Relaxed structures: In0.4375Al0.5625As0.4375P0.5625/InP on GaP0.25Sb0.75(110)

Each layer is strained to the substrate's lattice, and an alloy is one quasirandom cell.

Bulk In0.4375Al0.5625As0.4375P0.5625, strained in its (110) plane (9 Al, 7 As, 7 In and 9 P atoms), relaxed in r2SCAN+rVV10:
32
Lattice="8.4018 0 0 0 11.882 0 0 0 7.9428" pbc="T T T"
P 6.278 4.371 0.885
In 8.395 5.837 0.915
As 2.016 10.375 0.879
Al 0.034 0.033 0.955
In 4.16 0.094 0.954
As 2.126 4.258 0.994
In 4.209 5.9 0.96
As 6.38 10.503 0.987
As 0.104 1.447 3.004
In 6.282 2.97 3.034
In 2.129 8.859 3.032
P 4.106 1.529 3.097
Al 2.138 2.933 3.088
P 4.215 7.331 3.087
As 8.382 7.309 3.086
In 6.267 8.912 3.071
Al 4.223 0.086 4.999
P 2.112 4.464 4.978
Al 0.025 5.829 5.037
Al 4.178 5.894 5
P 6.274 10.63 4.977
Al 8.371 11.875 4.996
P 6.292 4.57 5.082
As 2.12 10.522 5.078
P 4.215 1.637 6.825
P 0.103 7.417 6.825
P 4.102 7.443 6.84
As 8.388 1.561 6.918
Al 2.146 2.935 6.852
Al 6.257 2.994 6.897
Al 2.094 8.835 6.887
In 6.31 8.879 6.862

A superlattice of the two layers (18 Al, 14 As, 46 In and 50 P atoms), relaxed in r2SCAN:
128
Lattice="8.4018 0 0 0 11.882 0 0 0 32.4248" pbc="T T T"
Al 0.018 0.061 0.988
In 4.176 0.097 1.036
P 6.286 4.43 0.983
In 4.228 5.941 1.023
In 8.378 5.888 0.979
As 2.008 10.47 0.978
As 6.386 10.514 0.983
As 2.12 4.358 1.111
As 0.096 1.497 3.028
P 4.109 1.58 3.148
In 6.282 3.016 3.107
P 4.217 7.387 3.139
As 8.383 7.365 3.144
In 2.128 8.902 3.09
In 6.27 8.959 3.099
Al 2.135 2.979 3.153
Al 8.37 0.044 5.026
Al 4.223 0.138 5.048
P 2.112 4.511 5.038
P 6.274 10.681 5.007
P 6.291 4.625 5.143
Al 0.025 5.878 5.091
Al 4.178 5.945 5.05
As 2.119 10.575 5.13
As 8.387 1.61 6.949
P 4.216 1.685 6.876
Al 2.146 2.983 6.904
Al 6.256 3.045 6.95
P 0.103 7.467 6.877
P 4.1 7.495 6.885
Al 2.093 8.885 6.937
In 6.309 8.93 6.901
Al 0.033 0.079 8.924
In 4.157 0.137 8.943
P 6.278 4.42 8.88
In 8.395 5.887 8.911
In 4.208 5.95 8.946
As 2.013 10.421 8.876
As 2.126 4.307 8.984
As 6.381 10.55 8.974
As 0.105 1.488 10.967
In 6.283 3.011 11.023
In 2.126 8.915 11.041
P 4.105 1.572 11.087
Al 2.138 2.975 11.069
P 4.215 7.391 11.066
As 8.382 7.361 11.084
In 6.269 8.968 11.07
P 2.119 4.513 12.946
Al 8.373 0.047 12.964
Al 4.219 0.14 12.996
Al 0.026 5.876 13.03
Al 4.176 5.941 12.962
P 6.274 10.679 12.995
P 6.284 4.619 13.063
As 2.118 10.571 13.099
P 4.207 1.666 14.842
As 8.393 1.672 14.823
Al 2.154 3.02 14.841
P 0.106 7.466 14.822
P 4.096 7.464 14.809
Al 6.246 3.045 14.877
Al 2.106 8.872 14.91
In 6.297 8.896 14.866
P 2.108 4.366 16.802
P 6.294 4.403 16.82
P 2.107 10.305 16.815
In 4.182 11.867 16.836
In 0.016 5.881 16.853
In 4.184 5.892 16.855
P 6.296 10.394 16.921
In 0.02 11.845 16.866
P 4.195 1.44 18.936
In 2.101 2.915 18.917
In 6.302 2.911 18.91
P 0.001 7.375 18.93
P 4.2 7.376 18.936
In 2.102 8.859 18.927
P 0.007 1.438 18.953
In 6.299 8.855 18.956
P 2.1 4.412 20.991
P 6.302 4.405 20.989
In 4.203 5.88 21.006
In 8.401 5.882 21.001
P 2.1 10.351 20.999
P 6.302 10.352 21.021
In 0.001 11.825 21.022
In 4.201 11.823 21.004
P 0.001 1.443 23.091
P 4.201 1.444 23.069
In 2.101 2.915 23.067
In 6.302 2.913 23.066
P 0 7.381 23.07
P 4.202 7.379 23.078
In 2.101 8.852 23.067
In 6.302 8.852 23.083
P 2.101 4.41 25.142
P 6.302 4.411 25.138
In 0.001 5.88 25.136
In 4.201 5.881 25.149
P 2.102 10.357 25.131
P 6.301 10.36 25.143
In 4.2 11.831 25.141
In 0.001 11.831 25.166
P 0.002 1.449 27.242
P 4.2 1.449 27.211
In 2.102 2.922 27.222
In 6.301 2.918 27.213
P 0.002 7.384 27.2
P 4.2 7.373 27.225
In 6.3 8.848 27.197
In 2.103 8.852 27.192
P 2.1 10.362 29.249
P 2.094 4.417 29.301
P 6.309 4.413 29.287
In 4.204 5.886 29.312
In 8.4 5.891 29.271
P 6.304 10.357 29.251
In 4.205 11.821 29.274
In 8.399 11.827 29.314
P 4.207 1.469 31.319
P 8.401 7.388 31.338
In 2.09 8.871 31.312
In 6.316 8.887 31.329
P 8.397 1.391 31.439
In 2.087 2.887 31.351
In 6.315 2.912 31.356
P 4.205 7.42 31.368
